Relaxed structures: NaCuC2

In NaCuC2, every Cu atom was replaced by Ag or Au. Each began in the structure of NaCuC2, and the atoms and the lattice relaxed within its symmetry.

NaCuC2 (P4/mmm), relaxed in HSE06 (VASP):
{"group": "P4/mmm", "cell": {"a": 3.791, "c": 4.963}, "sites": [["C", "2h", 0.5, 0.5, 0.125], ["Cu", "1d", 0.5, 0.5, 0.5], ["Na", "1a", 0, 0, 0]]}

NaCuC2 (P4/mmm), relaxed in PBEsol+D3 (GPAW):
{"group": "P4/mmm", "cell": {"a": 3.656, "c": 4.916}, "sites": [["C", "2h", 0.5, 0.5, 0.1272], ["Cu", "1d", 0.5, 0.5, 0.5], ["Na", "1a", 0, 0, 0]]}

NaAgC2 (P4/mmm), relaxed in PBEsol+D3 (GPAW):
{"group": "P4/mmm", "cell": {"a": 3.671, "c": 5.265}, "sites": [["Ag", "1d", 0.5, 0.5, 0.5], ["C", "2h", 0.5, 0.5, 0.1184], ["Na", "1a", 0, 0, 0]]}

NaAuC2 (P4/mmm), relaxed in r2SCAN (VASP) (doubtful: two programs disagree under PBEsol):
{"group": "P4/mmm", "cell": {"a": 3.719, "c": 5.202}, "sites": [["Au", "1d", 0.5, 0.5, 0.5], ["C", "2h", 0.5, 0.5, 0.1192], ["Na", "1a", 0, 0, 0]]}

NaAuC2 (P4/mmm), relaxed in PBEsol+D3 (GPAW):
{"group": "P4/mmm", "cell": {"a": 3.655, "c": 5.218}, "sites": [["Au", "1d", 0.5, 0.5, 0.5], ["C", "2h", 0.5, 0.5, 0.1193], ["Na", "1a", 0, 0, 0]]}
